Relaxed structures from a DFT study of the etch step (*N)2(*NH)SiCl + HF(g) → (*N)2SiClF···*NH2 (HF adding across the Si-N back bond (to *NH)) on β-Si3N4(0001) with 6.0 NH2 and 6.0 NH per nm²

They can include metastable forms, forms that only their symmetry keeps from distorting, and reference structures, such as a clean host or a free molecule. Many lattices were held, and may come from another functional. Learned potentials proposed many of the starting structures, and made any amorphous part.

A slab (1 Cl, 1 F, 44 H, 68 N and 45 Si atoms), relaxed in r2SCAN+rVV10 with the first 60 atoms held:
159
Lattice="13.1581 0 0 -6.5791 11.3953 0 0 0 25" pbc="T T F"
H 10.907 0.976 6
H 6.859 1.361 6
H 1.971 1.461 6
H 4.328 4.775 6
H 0.28 5.159 6
H 8.55 5.26 6
H -2.251 8.573 6
H 6.859 8.958 6
H 1.971 9.058 6
H 4.546 1.866 6.36
H -0.657 2.727 6.36
H 9.269 3.005 6.359
H -2.033 5.664 6.36
H 5.922 6.525 6.36
H 2.689 6.803 6.359
H 4.546 9.463 6.36
H -0.657 10.323 6.36
H -3.89 10.602 6.359
N 8.772 0 7.197
Si 10.487 0.212 7.197
Si 7.731 1.379 7.197
Si 1.52 2.207 7.197
N -0.203 2.392 7.197
N 4.609 2.426 7.197
N 8.752 2.779 7.197
N 2.193 3.798 7.197
Si 3.908 4.011 7.197
Si 1.152 5.177 7.197
Si 8.099 6.006 7.197
N -1.97 6.225 7.197
N 6.376 6.191 7.197
N 2.173 6.577 7.197
N -4.386 7.597 7.197
Si -2.672 7.809 7.197
Si 7.731 8.975 7.197
Si 1.52 9.804 7.197
N -0.203 9.989 7.197
N 4.609 10.023 7.197
N -4.406 10.375 7.197
N 4.386 0 8.649
N 10.985 1.02 8.649
N 1.97 1.372 8.649
N 6.783 1.406 8.649
Si 5.059 1.591 8.649
Si -1.152 2.42 8.649
Si 9.251 3.586 8.649
N -2.193 3.799 8.649
N 4.406 4.818 8.649
N 0.203 5.205 8.649
N 8.549 5.171 8.649
Si -1.52 5.389 8.649
Si 5.427 6.218 8.649
Si 2.672 7.384 8.649
N 4.386 7.597 8.649
N -2.173 8.617 8.649
N 1.97 8.969 8.649
N 6.782 9.003 8.649
Si 5.059 9.188 8.649
Si -1.152 10.017 8.649
Si -3.908 11.183 8.649
Si 10.505 0.193 10.106
Si 7.741 1.377 10.097
Si 1.52 2.197 10.136
N -0.218 2.404 10.107
N 4.619 2.415 10.089
N 8.754 2.785 10.089
N 2.19 3.791 10.116
Si 3.908 3.998 10.098
Si 1.158 5.18 10.095
Si 8.073 6.011 10.101
N -1.968 6.221 10.079
N 6.348 6.179 10.102
N 2.175 6.587 10.091
N 8.769 7.596 10.128
Si -2.669 7.804 10.1
Si 7.74 8.989 10.102
Si 1.508 9.798 10.104
N -0.214 9.988 10.092
N 4.63 10.008 10.1
N -4.395 10.386 10.089
N 2.207 11.389 10.137
N 6.808 1.406 11.55
Si 5.087 1.586 11.542
Si -1.23 2.455 11.499
Si 9.208 3.616 11.54
N 0.197 5.198 11.541
Si -1.519 5.411 11.535
N 4.396 0.004 11.621
N 11.012 1.002 11.577
N 1.92 1.352 11.607
N 10.92 3.832 11.597
N 4.369 4.791 11.561
N 8.498 5.177 11.557
Si 5.397 6.18 11.567
Si 2.67 7.389 11.553
N 4.386 7.587 11.644
N -2.152 8.585 11.553
N 1.951 8.963 11.558
N 6.808 9.008 11.561
Si 5.091 9.167 11.557
Si -1.165 10.001 11.552
Si -3.903 11.184 11.557
N 4.601 2.458 12.915
N 8.749 2.718 12.919
N -2.029 6.249 12.924
N 2.184 6.486 12.921
N -0.157 10.013 12.933
N 4.563 10.027 12.933
N -4.299 10.228 12.892
Si 10.474 0.188 13.025
Si 7.721 1.356 13.019
N -0.317 2.629 13.025
Si 3.813 3.968 13.002
Si 1.159 5.128 12.988
Si 8.09 5.997 13.029
N 6.394 6.196 12.958
Si -2.692 7.828 13.023
Si 7.747 8.956 13.024
Si 1.533 9.795 13.021
N 2.098 3.692 13.108
Si 1.421 2.015 13.17
N 8.766 7.568 13.193
N 2.193 11.391 13.181
H -0.438 3.583 13.409
H -2.431 5.611 13.61
H 2.934 6.425 13.614
H 6.058 6.884 13.635
H 4.163 9.391 13.624
H -0.521 10.658 13.634
F 0.608 0.633 13.712
H 4.309 1.83 13.659
H -0.905 2.075 13.686
H 9.384 2.885 13.691
H -3.7 10.377 13.698
N 6.751 1.308 14.44
N 4.211 4.879 14.42
N 0.132 5.09 14.383
N 8.64 5.142 14.438
N -2.212 8.675 14.445
N 6.74 8.903 14.425
N 2.098 8.958 14.417
N 11.047 0.997 14.459
H 5.191 5.104 14.542
H -0.493 5.868 14.542
H 6.089 2.044 14.635
H 8.168 4.27 14.644
H 1.807 7.999 14.551
H -1.228 8.847 14.593
H 6.139 9.706 14.554
H 11.878 0.597 14.881
Cl 2.556 1.649 15.085
H 10.359 1.208 15.169
H 0.578 4.767 15.232
H 7.178 0.94 15.278
H 3.825 4.471 15.264
H 8.646 5.731 15.262
H -2.68 8.402 15.297
H 7.259 8.717 15.275
H 2.086 9.481 15.282

A slab (1 Cl, 1 F, 44 H, 68 N and 45 Si atoms), relaxed in r2SCAN+rVV10 with the first 60 atoms held:
159
Lattice="13.1581 0 0 -6.5791 11.3953 0 0 0 25" pbc="T T F"
H 10.907 0.976 6
H 6.859 1.361 6
H 1.971 1.461 6
H 4.328 4.775 6
H 0.28 5.159 6
H 8.55 5.26 6
H -2.251 8.573 6
H 6.859 8.958 6
H 1.971 9.058 6
H 4.546 1.866 6.36
H -0.657 2.727 6.36
H 9.268 3.005 6.359
H -2.033 5.664 6.36
H 5.922 6.525 6.36
H 2.69 6.803 6.359
H 4.546 9.463 6.36
H -0.657 10.323 6.36
H -3.89 10.602 6.359
N 8.772 0 7.197
Si 10.487 0.212 7.197
Si 7.731 1.378 7.197
Si 1.52 2.207 7.197
N -0.203 2.392 7.197
N 4.609 2.426 7.197
N 8.752 2.779 7.197
N 2.193 3.798 7.197
Si 3.908 4.011 7.197
Si 1.152 5.177 7.197
Si 8.099 6.006 7.197
N -1.97 6.225 7.197
N 6.376 6.19 7.197
N 2.173 6.577 7.197
N -4.386 7.597 7.197
Si -2.672 7.809 7.197
Si 7.731 8.975 7.197
Si 1.52 9.804 7.197
N -0.203 9.989 7.197
N 4.609 10.023 7.197
N -4.406 10.375 7.197
N 4.386 0 8.649
N 10.985 1.02 8.649
N 1.97 1.372 8.649
N 6.782 1.406 8.649
Si 5.059 1.591 8.649
Si -1.152 2.42 8.649
Si 9.251 3.586 8.649
N -2.193 3.798 8.649
N 4.406 4.818 8.649
N 0.203 5.205 8.649
N 8.549 5.171 8.649
Si -1.52 5.39 8.649
Si 5.427 6.218 8.649
Si 2.672 7.384 8.649
N 4.386 7.597 8.649
N -2.173 8.617 8.649
N 1.97 8.969 8.649
N 6.782 9.003 8.649
Si 5.059 9.188 8.649
Si -1.152 10.017 8.649
Si -3.908 11.183 8.649
Si 10.504 0.194 10.105
Si 7.743 1.378 10.097
Si 1.521 2.196 10.136
N -0.218 2.404 10.108
N 4.621 2.419 10.088
N 8.757 2.785 10.091
N 2.19 3.79 10.12
Si 3.908 3.999 10.098
Si 1.158 5.18 10.096
Si 8.072 6.012 10.099
N -1.966 6.225 10.08
N 6.347 6.179 10.102
N 2.175 6.587 10.092
N 8.767 7.596 10.116
Si -2.672 7.808 10.1
Si 7.738 8.986 10.1
Si 1.507 9.798 10.104
N -0.214 9.988 10.092
N 4.628 10.009 10.1
N -4.391 10.382 10.097
N 2.207 11.389 10.136
N 6.812 1.405 11.549
Si 5.093 1.591 11.539
Si -1.232 2.461 11.498
Si 9.208 3.62 11.541
N 0.199 5.196 11.543
Si -1.518 5.419 11.538
N -2.17 8.599 11.549
N 4.402 0.012 11.615
N 11.011 1.007 11.575
N 1.926 1.353 11.611
N 10.921 3.839 11.6
N 4.365 4.796 11.561
N 8.5 5.181 11.553
Si 5.397 6.183 11.568
Si 2.668 7.39 11.554
N 4.384 7.589 11.648
N 1.952 8.964 11.558
N 6.801 9.001 11.554
Si 5.087 9.169 11.556
Si -1.167 10.002 11.551
Si -3.892 11.182 11.562
N 4.611 2.468 12.91
N 8.741 2.729 12.921
N -2.013 6.269 12.923
N 2.182 6.488 12.924
N -0.156 10.018 12.931
N 4.565 10.033 12.934
N -4.291 10.24 12.923
Si 10.473 0.196 13.024
Si 7.722 1.362 13.021
N -0.314 2.629 13.022
Si 3.82 3.974 13.004
Si 1.155 5.134 12.995
Si 8.094 6.005 13.022
N 6.394 6.188 12.959
Si -2.696 7.838 13.035
Si 7.743 8.958 13.015
Si 1.534 9.8 13.019
N 2.102 3.696 13.125
N 8.76 7.58 13.144
N 8.772 0.001 13.179
Si 1.427 2.033 13.161
H -0.441 3.58 13.41
H -2.381 5.637 13.632
H 2.932 6.431 13.617
H 6.059 6.87 13.64
H 4.153 9.398 13.62
H -0.516 10.663 13.634
F 0.63 0.65 13.733
H 4.332 1.84 13.658
H -0.903 2.067 13.682
H 9.311 2.967 13.723
H -4.175 10.758 13.789
N 6.752 1.311 14.442
N 4.215 4.882 14.424
N 0.131 5.091 14.39
N 8.656 5.176 14.439
N 6.759 8.919 14.427
N 2.101 8.964 14.416
N 11.058 1.004 14.453
N -2.164 8.486 14.536
H 6.1 2.056 14.642
H 5.195 5.104 14.552
H -0.488 5.871 14.567
H 1.805 8.007 14.551
H -1.175 8.707 14.558
H 6.124 9.693 14.563
H 8.132 4.364 14.735
H 11.863 0.578 14.898
H -2.672 9.286 14.891
H 10.372 1.265 15.147
Cl 2.619 1.604 15.07
H 0.576 4.755 15.234
H 8.804 5.802 15.222
H 7.183 0.945 15.278
H 3.82 4.482 15.267
H 7.27 8.714 15.277
H 2.08 9.487 15.281
